Relaxed surfaces of LiPd4 (I4/m)

Miller indices refer to the conventional cell with roughly a = 6.1 Å, c = 3.9 Å. A slab's termination, or an adsorbate's site, needn't be the most stable one. Unless it was free, the lattice is the bulk crystal's, which may come from another functional.

A (121) slab (5 Li and 20 Pd atoms, net moment 4.5 μB), relaxed in r2SCAN:
25
Lattice="4.7147 0 0 -2.2596 6.8606 0 0 0 23.2476" pbc="T T F"
Li 3.896 1.33 6.97
Pd 1.579 2.703 7.221
Pd -0.747 4.08 7.188
Pd 1.599 5.405 7.225
Pd -0.769 6.819 7.19
Pd 0.748 1.334 9.392
Pd 3.148 2.736 9.379
Li 0.814 4.1 9.375
Pd 0.874 6.858 9.366
Pd -1.52 5.446 9.454
Li 0 0 11.624
Pd 2.38 1.351 11.622
Pd 0.054 2.751 11.587
Pd 0.075 5.51 11.626
Pd 2.401 4.109 11.661
Pd 3.975 1.415 13.794
Pd 1.581 0.003 13.882
Li 1.641 2.76 13.872
Pd -0.693 4.125 13.869
Pd 1.707 5.526 13.856
Pd 0.856 1.456 16.023
Pd 0.876 4.158 16.026
Pd 3.224 0.042 16.058
Pd 3.202 2.781 16.06
Li -1.441 5.531 16.277

A (110) slab (6 Li and 24 Pd atoms, net moment 3.9 μB), relaxed in r2SCAN:
30
Lattice="3.9285 0 0 0 8.572 0 0 0 27.138" pbc="T T F"
Li 0 0.068 7.209
Pd 1.964 1.821 8.062
Pd 0 6.082 8.053
Pd 1.964 7.763 8.82
Pd 0 3.48 8.878
Pd 1.964 5.137 9.64
Pd 0 0.862 9.669
Pd 1.964 2.583 10.629
Pd 0 6.862 10.6
Li 0 4.293 11.395
Li 1.964 8.57 11.384
Pd 0 1.728 12.264
Pd 1.964 6.007 12.259
Pd 1.964 3.45 13.18
Pd 0 7.731 13.159
Pd 1.964 0.836 13.958
Pd 0 5.127 13.979
Pd 0 2.558 14.874
Pd 1.964 6.851 14.878
Li 0 8.565 15.743
Li 1.964 4.288 15.754
Pd 1.964 1.703 16.509
Pd 0 5.996 16.538
Pd 0 3.424 17.469
Pd 1.964 7.721 17.498
Pd 0 0.806 18.26
Pd 1.964 5.095 18.318
Pd 1.964 2.465 19.076
Pd 0 6.776 19.085
Li 0 4.218 19.929

A (231) slab (14 Li and 56 Pd atoms, net moment 10.2 μB), relaxed in r2SCAN:
70
Lattice="9.4293 0 0 -0.6228 9.9038 0 0 0 25.0988" pbc="T T F"
Li 9.371 0.025 7.187
Pd 1.638 8.543 7.554
Pd 6.341 8.536 7.565
Pd 4.011 7.219 7.879
Pd 8.723 7.238 7.865
Pd 1.665 5.898 8.094
Pd 6.39 5.896 8.114
Pd 4.004 4.608 8.441
Pd 8.721 4.596 8.416
Li 1.611 3.209 8.476
Li 6.322 3.202 8.451
Pd 3.92 1.954 8.988
Pd 8.638 1.953 8.99
Pd 1.574 0.6 9.274
Pd 6.289 0.597 9.282
Pd 3.336 9.207 9.554
Pd 8.03 9.197 9.588
Pd 0.917 7.804 10.002
Pd 5.632 7.794 10.027
Li 3.245 6.47 10.215
Li 7.964 6.463 10.218
Pd 0.866 5.122 10.52
Pd 5.574 5.121 10.544
Pd 3.181 3.751 10.859
Pd 7.896 3.767 10.855
Pd 0.858 2.442 11.108
Pd 5.575 2.444 11.109
Pd 3.194 1.082 11.493
Pd 7.903 1.083 11.497
Li 0.206 9.685 11.764
Li 4.92 9.689 11.758
Pd 7.252 8.347 12.093
Pd 2.545 8.353 12.067
Pd 0.147 6.988 12.431
Pd 4.858 6.988 12.453
Pd 2.507 5.646 12.646
Pd 7.219 5.646 12.668
Pd 0.113 4.286 13.005
Pd 4.82 4.281 13.032
Li 2.446 2.944 13.341
Li 7.159 2.948 13.335
Pd 0.085 1.646 13.602
Pd 4.794 1.648 13.606
Pd 2.413 0.286 13.99
Pd 7.13 0.288 13.99
Pd -0.531 8.866 14.243
Pd 4.184 8.883 14.24
Pd 1.791 7.512 14.555
Pd 6.5 7.511 14.579
Li 4.12 6.163 14.884
Li 8.831 6.17 14.88
Pd 1.733 4.839 15.072
Pd 6.448 4.829 15.097
Pd 4.029 3.426 15.544
Pd 8.765 3.436 15.51
Pd 1.699 2.132 15.817
Pd 6.414 2.129 15.825
Pd 4.068 0.776 16.111
Pd 8.779 0.776 16.109
Li 1.043 9.431 16.648
Li 5.755 9.424 16.623
Pd 3.361 8.026 16.658
Pd 8.074 8.037 16.683
Pd 0.975 6.738 16.985
Pd 5.701 6.735 17.005
Pd 3.354 5.414 17.219
Pd 8.072 5.396 17.234
Pd 1.025 4.097 17.534
Pd 5.727 4.091 17.545
Li 8.046 2.704 17.912

A (101) slab (8 Li and 32 Pd atoms, net moment 6 μB), relaxed in r2SCAN:
40
Lattice="4.7147 0 0 -1.6367 9.2862 0 0 0 27.4666" pbc="T T F"
Li 4.688 0.043 7.183
Pd 3.049 2.157 7.963
Pd 2.258 6.805 7.997
Pd 1.454 4.317 8.476
Pd 0.672 8.965 8.488
Pd 0.692 1.787 9.065
Pd -0.105 6.434 9.07
Pd 3.808 3.942 9.763
Pd 3.018 8.572 9.808
Li 3.046 1.391 10.447
Li 2.228 6.027 10.467
Pd 1.48 3.525 11.088
Pd 0.679 8.154 11.118
Pd 0.684 1.021 11.744
Pd -0.141 5.656 11.734
Pd 3.827 3.117 12.416
Pd 3.022 7.756 12.445
Pd 3.018 0.591 13.071
Pd 2.199 5.235 13.076
Li 1.436 2.752 13.729
Li 0.628 7.385 13.737
Pd 0.683 0.259 14.396
Pd -0.135 4.902 14.391
Pd 3.757 2.381 15.021
Pd 2.951 7.02 15.051
Pd 2.205 4.481 15.733
Pd 1.38 9.116 15.723
Pd 1.385 1.983 16.349
Pd 0.584 6.612 16.379
Li -0.164 4.11 17
Li -0.982 8.746 17.02
Pd 3.76 1.565 17.658
Pd 2.97 6.195 17.704
Pd 2.169 3.703 18.396
Pd 1.372 8.35 18.401
Pd 1.392 1.172 18.979
Pd 0.61 5.821 18.991
Pd -0.194 3.332 19.47
Pd -0.985 7.98 19.504
Li 3.727 0.808 20.284
